Relaxed crystal structures

Zr3N2Se2 (R-3m), relaxed in r2SCAN:
{"group": "R-3m", "cell": {"a": 3.427, "c": 35.675}, "sites": [["Zr", "3a", 0, 0, 0], ["Zr", "6c", 0, 0, 0.4038], ["N", "6c", 0, 0, 0.2967], ["Se", "6c", 0, 0, 0.1197]]}

Zr4C2SCl3 (P-3m1), relaxed in r2SCAN:
{"group": "P-3m1", "cell": {"a": 6.882, "c": 9.242}, "sites": [["C", "1a", 0, 0, 0], ["C", "3e", 0.5, 0, 0], ["Zr", "6i", 0.1702, 0.8298, 0.1343], ["Zr", "2d", "1/3", "2/3", 0.8671], ["Cl", "6i", 0.8329, 0.1671, 0.322], ["S", "2d", "1/3", "2/3", 0.3136]]}

Zr4C2PCl2 (P63/mmc), relaxed in r2SCAN:
{"group": "P6_3/mmc", "cell": {"a": 3.446, "c": 30.822}, "sites": [["Zr", "4f", "1/3", "2/3", 0.1923], ["Zr", "4f", "1/3", "2/3", 0.8883], ["C", "4e", 0, 0, 0.1499], ["P", "2d", "1/3", "2/3", 0.75], ["Cl", "4f", "1/3", "2/3", 0.054]]}

Zr4C2PCl2 (P63/mmc), relaxed in PBEsol:
{"group": "P6_3/mmc", "cell": {"a": 3.402, "c": 31.015}, "sites": [["Zr", "4f", "1/3", "2/3", 0.1925], ["Zr", "4f", "1/3", "2/3", 0.8872], ["C", "4e", 0, 0, 0.151], ["P", "2d", "1/3", "2/3", 0.75], ["Cl", "4f", "1/3", "2/3", 0.056]]}

ScZr3C3Cl2 (P3m1), relaxed in r2SCAN:
{"group": "P3m1", "cell": {"a": 3.383, "c": 14.591}, "sites": [["C", "1a", 0, 0, 0], ["Zr", "1b", "1/3", "2/3", 0.0889], ["C", "1c", "2/3", "1/3", 0.1899], ["Zr", "1a", 0, 0, 0.2678], ["Cl", "1b", "1/3", "2/3", 0.3906], ["Zr", "1c", "2/3", "1/3", 0.9069], ["C", "1b", "1/3", "2/3", 0.8131], ["Sc", "1a", 0, 0, 0.7306], ["Cl", "1c", "2/3", "1/3", 0.6139]]}

ScZr3C3Br2 (P2/m), relaxed in r2SCAN:
{"group": "P2/m", "cell": {"a": 5.92, "b": 3.419, "c": 15.198, "beta": 89.91}, "sites": [["C", "1a", 0, 0, 0], ["C", "1e", 0.5, 0.5, 0], ["Zr", "2m", 0.3311, 0, 0.0851], ["Zr", "2n", 0.835, 0.5, 0.0867], ["C", "2m", 0.6623, 0, 0.1813], ["C", "2n", 0.1698, 0.5, 0.1807], ["Sc", "2m", 0.0003, 0, 0.2572], ["Zr", "2n", 0.4963, 0.5, 0.2537], ["Br", "2m", 0.3307, 0, 0.3825], ["Br", "2n", 0.8331, 0.5, 0.3814]]}

ScZr3C3Br2 (P2/m), relaxed in PBEsol:
{"group": "P2/m", "cell": {"a": 5.858, "b": 3.383, "c": 15.154, "beta": 89.85}, "sites": [["C", "1a", 0, 0, 0], ["C", "1e", 0.5, 0.5, 0], ["Zr", "2m", 0.3311, 0, 0.0849], ["Zr", "2n", 0.8344, 0.5, 0.0863], ["C", "2m", 0.6626, 0, 0.1795], ["C", "2n", 0.1686, 0.5, 0.1791], ["Sc", "2m", -0.0003, 0, 0.2557], ["Zr", "2n", 0.496, 0.5, 0.2527], ["Br", "2m", 0.3295, 0, 0.3804], ["Br", "2n", 0.8323, 0.5, 0.3794]]}

ScZr3C3Br2 (P21/m), relaxed in r2SCAN:
{"group": "P2_1/m", "cell": {"a": 5.92, "b": 3.419, "c": 15.303, "beta": 82.55}, "sites": [["C", "2e", 0.7488, 0.25, 0.0008], ["Zr", "2e", 0.0531, 0.25, 0.0856], ["Zr", "2e", 0.5557, 0.75, 0.0864], ["C", "2e", 0.3518, 0.25, 0.1814], ["C", "2e", 0.8601, 0.75, 0.1812], ["Sc", "2e", 0.6652, 0.25, 0.2575], ["Zr", "2e", 0.1619, 0.75, 0.2542], ["Br", "2e", 0.9538, 0.25, 0.3831], ["Br", "2e", 0.4566, 0.75, 0.382]]}

ScZr3C3Br2 (P2/m), relaxed in r2SCAN:
{"group": "P2/m", "cell": {"a": 5.919, "b": 3.418, "c": 30.397, "beta": 89.94}, "sites": [["Zr", "1a", 0, 0, 0], ["Zr", "1e", 0.5, 0.5, 0], ["C", "2m", 0.3305, 0, 0.0459], ["C", "2n", 0.837, 0.5, 0.0459], ["Sc", "2m", 0.6677, 0, 0.0846], ["Zr", "2n", 0.1645, 0.5, 0.0832], ["Br", "2m", 0.9987, 0, 0.1473], ["Br", "2n", 0.5015, 0.5, 0.1467], ["Br", "2m", 0.3356, 0, 0.2647], ["Br", "2n", 0.8332, 0.5, 0.2653], ["Sc", "2m", 0.6662, 0, 0.3275], ["Zr", "2n", 0.1706, 0.5, 0.3292], ["C", "2m", 0.0049, 0, 0.3652], ["C", "2n", 0.4966, 0.5, 0.3654], ["Zr", "2m", 0.3355, 0, 0.4138], ["Zr", "2n", 0.8323, 0.5, 0.4133], ["C", "2m", 0.6674, 0, 0.455], ["C", "2n", 0.1666, 0.5, 0.4555], ["Zr", "1c", 0, 0, 0.5], ["Zr", "1h", 0.5, 0.5, 0.5]]}

ScZr3C3Br2 (P2/c), relaxed in r2SCAN:
{"group": "P2/c", "cell": {"a": 15.203, "b": 6.835, "c": 5.921, "beta": 89.98}, "sites": [["C", "2e", 0, 0.1249, 0.25], ["C", "2e", 0, 0.6249, 0.25], ["Zr", "4g", 0.0864, 0.8764, 0.083], ["Zr", "4g", 0.0853, 0.3737, 0.0834], ["C", "4g", 0.1807, 0.8715, 0.4134], ["C", "4g", 0.1813, 0.3777, 0.4197], ["Sc", "4g", 0.2569, 0.8763, 0.7482], ["Zr", "4g", 0.2539, 0.3737, 0.7518], ["Br", "4g", 0.3812, 0.876, 0.0815], ["Br", "4g", 0.3826, 0.3736, 0.0842]]}
